Relaxed structures: Pmmn Ag3Sn(100) on P42/nmc HfO2(101)

2 cells of Ag3Sn(100) on 3 of HfO2(101), with [010] along [10-1]; the film is strained by +4.0% and +3.5% in the plane and −3.5% along its normal. The learned potential PET-MAD placed the film on the substrate, for up to three pairs of terminations. DFT then relaxed up to 6 Å on each side of the interface, with the rest of the substrate held and the rest of the film rigid, and the same atoms of each slab alone.

The strained slab of Pmmn Ag3Sn(100) alone (30 Ag and 10 Sn atoms), relaxed in r2SCAN+rVV10:
40
Lattice="0 6.265 0 -10.6927 0 0 0 0 23.04" pbc="T T F"
Sn -8.854 1.546 6.782
Sn -3.509 1.547 6.782
Ag -6.137 0.062 6.954
Ag -0.789 0.062 6.954
Ag -6.132 3.032 6.955
Ag -0.786 3.031 6.955
Ag -8.963 4.681 6.987
Ag -3.619 4.684 6.987
Ag -9.717 0.034 9.23
Ag -4.372 0.035 9.231
Ag -7.077 1.547 9.239
Ag -1.73 1.545 9.239
Ag -9.715 3.06 9.231
Ag -4.368 3.061 9.231
Sn -6.992 4.678 9.165
Sn -1.646 4.677 9.165
Sn -8.868 1.544 11.521
Sn -3.522 1.544 11.521
Ag -6.149 3.106 11.523
Ag -0.803 3.106 11.523
Ag -8.872 4.678 11.522
Ag -3.525 4.678 11.522
Ag -6.151 6.246 11.522
Ag -0.804 6.246 11.522
Ag -9.717 0.047 13.824
Ag -4.37 0.047 13.824
Ag -7.089 1.546 13.806
Ag -1.743 1.546 13.806
Ag -9.711 3.05 13.823
Ag -4.364 3.05 13.823
Sn -7.004 4.68 13.842
Sn -1.658 4.68 13.842
Ag -8.928 4.683 16.045
Ag -3.581 4.683 16.045
Ag -6.155 0.051 16.065
Ag -0.808 0.051 16.065
Ag -6.153 3.04 16.062
Ag -0.807 3.04 16.062
Sn -8.882 1.552 16.325
Sn -3.535 1.552 16.325
